Relaxed structures from a DFT study of a free-standing (111) film of 5 cation layers cut from polar orthorhombic (Pca21) ZrO2; polar axis c, at +3% biaxial strain, bare

They can include metastable forms, forms that only their symmetry keeps from distorting, and reference structures, such as a clean host or a free molecule. Many lattices were held, and may come from another functional. Learned potentials proposed many of the starting structures, and made any amorphous part.

A bulk crystal (8 O and 4 Zr atoms), relaxed in r2SCAN+rVV10 with the lattice of the film's plane held:
12
Lattice="7.3902 0 0 3.6788 6.5691 0 3.6915 2.0726 2.8915" pbc="T T T"
O 4.946 2.745 0.52
O 9.099 2.223 0.563
O 7.473 5.339 0.912
Zr 3.629 1.155 1.373
Zr 5.57 4.482 1.379
Zr 9.186 4.166 1.485
O 10.938 5.275 1.455
Zr 11.153 7.525 1.603
O 7.273 2.99 2.191
O 5.63 6.664 2.169
O 9.098 7.302 2.26
O 10.493 2.806 2.585

A film (40 O and 20 Zr atoms), relaxed in r2SCAN+rVV10:
60
Lattice="7.3902 0 0 3.6788 6.5691 0 0 0 27.3" pbc="T T F"
O 3.591 2.097 7.043
O 4.762 6.408 6.991
O 9.037 5.868 7.101
O 7.21 2.521 7.472
Zr 5.249 1.278 7.839
Zr 1.764 1.508 7.793
Zr 7.514 4.612 8.051
Zr 3.566 5.115 8.067
O 9.335 3.717 8.521
O 5.438 4.323 8.523
O 3.523 0.067 8.714
O 6.829 0.227 9.016
O 4.927 1.958 9.756
O 1.671 1.496 9.867
O 7.458 4.458 10.132
O 3.564 4.578 10.355
Zr 5.523 3.71 10.608
Zr 9.213 3.409 10.73
Zr 3.635 0.411 10.786
Zr 7.47 0.309 10.945
O 5.573 5.914 11.34
O 9.154 6.421 11.434
O 7.233 2.264 11.556
O 3.251 2.196 11.75
O 5.32 3.711 12.697
O 8.828 4.006 12.679
O 0.067 0.058 13.1
O 7.26 6.565 13.22
Zr 9.223 5.82 13.522
Zr 5.508 5.565 13.624
Zr 3.755 2.479 13.727
Zr 7.342 2.494 13.683
O 5.524 1.514 14.132
O 1.825 1.847 14.231
O 3.529 4.393 14.486
O 6.958 4.254 14.633
O 8.94 5.889 15.566
O 5.236 6.022 15.65
O 7.304 1.953 15.924
O 3.777 2.232 15.944
Zr 1.894 1.354 16.324
Zr 5.523 1.168 16.49
Zr 3.674 4.55 16.611
Zr 7.445 4.712 16.596
O 9.172 3.603 16.97
O 5.589 3.881 17.157
O 3.552 0.065 17.366
O 10.522 6.289 17.527
O 1.4 1.374 18.305
O 5.393 1.599 18.526
O 3.606 3.942 18.763
O 7.512 4.448 18.768
Zr 1.777 3.087 19.238
Zr 5.659 3.611 19.222
Zr 3.578 0.137 19.46
Zr 7.09 0.378 19.454
O 5.404 5.685 19.851
O 7.22 2.315 20.179
O 9.101 6.135 20.208
O 3.006 1.833 20.309

A film (40 O and 20 Zr atoms), relaxed in r2SCAN+rVV10:
60
Lattice="7.3902 0 0 3.6788 6.5691 0 0 0 27.4" pbc="T T F"
O 3.621 2.117 7.041
O 4.753 6.442 7.014
O 9.053 5.875 7.112
O 7.218 2.54 7.494
Zr 5.277 1.298 7.847
Zr 1.801 1.528 7.802
Zr 7.531 4.622 8.062
Zr 3.573 5.137 8.09
O 9.356 3.721 8.541
O 5.453 4.362 8.54
O 3.535 0.093 8.708
O 6.803 0.231 9.052
O 4.923 1.995 9.757
O 1.678 1.487 9.87
O 7.479 4.487 10.136
O 3.58 4.597 10.393
Zr 5.546 3.731 10.622
Zr 3.647 0.43 10.77
Zr 9.22 3.407 10.751
Zr 7.487 0.311 10.973
O 5.612 5.918 11.385
O 9.147 6.487 11.471
O 7.273 2.278 11.558
O 3.235 2.194 11.772
O 5.372 3.667 12.712
O 8.791 4.06 12.665
O 0.075 0.051 13.094
O 3.591 0.058 13.351
Zr 5.505 5.553 13.645
Zr 9.234 5.83 13.557
Zr 7.344 2.542 13.688
Zr 3.791 2.427 13.754
O 5.593 1.491 14.213
O 1.802 1.938 14.257
O 3.586 4.357 14.46
O 6.966 4.303 14.656
O 9.123 5.785 15.627
O 5.092 6.1 15.601
O 3.789 2.203 15.925
O 7.314 2.115 16.087
Zr 1.91 1.354 16.341
Zr 5.523 1.148 16.52
Zr 3.66 4.634 16.596
Zr 7.525 4.579 16.637
O 9.272 3.556 17.07
O 5.565 4.017 17.189
O 7.304 6.522 17.266
O 10.6 6.401 17.568
O 1.679 1.268 18.357
O 5.101 1.717 18.449
O 7.537 4.411 18.814
O 3.603 4.156 18.898
Zr 5.65 3.598 19.214
Zr 1.828 3.039 19.286
Zr 3.682 0.228 19.403
Zr 7.344 0.139 19.514
O 7.281 2.161 20.03
O 5.48 5.687 19.951
O 9.177 6.214 20.156
O 3.082 1.879 20.386

A film (40 O and 20 Zr atoms), relaxed in r2SCAN+rVV10:
60
Lattice="7.3902 0 0 3.6788 6.5691 0 0 0 27.5" pbc="T T F"
O 9.18 5.388 7.02
O 3.677 2.289 7.132
O 4.863 6.371 7.194
O 7.378 2.533 7.496
Zr 1.923 1.508 7.871
Zr 5.396 1.854 8.08
Zr 7.651 4.592 8.097
Zr 3.495 5.142 8.078
O 5.49 4.024 8.482
O 3.663 0.142 8.66
O 9.365 3.64 8.8
O 6.623 0.268 9.042
O 1.665 1.361 9.904
O 4.865 2.072 9.99
O 7.465 4.609 10.21
O 3.634 4.686 10.439
Zr 3.656 0.381 10.728
Zr 5.565 3.853 10.754
Zr 9.164 3.321 10.877
Zr 7.443 0.267 10.993
O 5.63 5.932 11.506
O 7.315 2.3 11.574
O 9.114 6.532 11.575
O 3.131 2.129 11.871
O 8.735 4.093 12.748
O 5.359 3.633 12.783
O 0.066 0.064 13.129
O 3.57 0.063 13.588
Zr 9.233 5.844 13.65
Zr 3.774 2.38 13.832
Zr 7.326 2.538 13.758
Zr 5.481 5.554 13.752
O 5.6 1.476 14.303
O 1.768 1.971 14.365
O 3.574 4.346 14.514
O 6.896 4.261 14.759
O 9.116 5.748 15.716
O 5.019 6.115 15.678
O 3.78 2.203 16.002
O 7.289 2.112 16.219
Zr 1.9 1.348 16.437
Zr 5.504 1.127 16.613
Zr 7.506 4.544 16.729
Zr 3.631 4.618 16.664
O 9.262 3.53 17.167
O 5.532 4.034 17.284
O 7.273 6.502 17.331
O 10.562 6.374 17.666
O 1.661 1.241 18.447
O 5.056 1.709 18.526
O 7.516 4.394 18.898
O 3.573 4.145 19.017
Zr 5.619 3.586 19.302
Zr 1.803 3.015 19.381
Zr 3.649 0.208 19.484
Zr 7.317 0.108 19.605
O 5.463 5.666 20.044
O 7.251 2.139 20.108
O 9.145 6.207 20.244
O 3.049 1.851 20.48
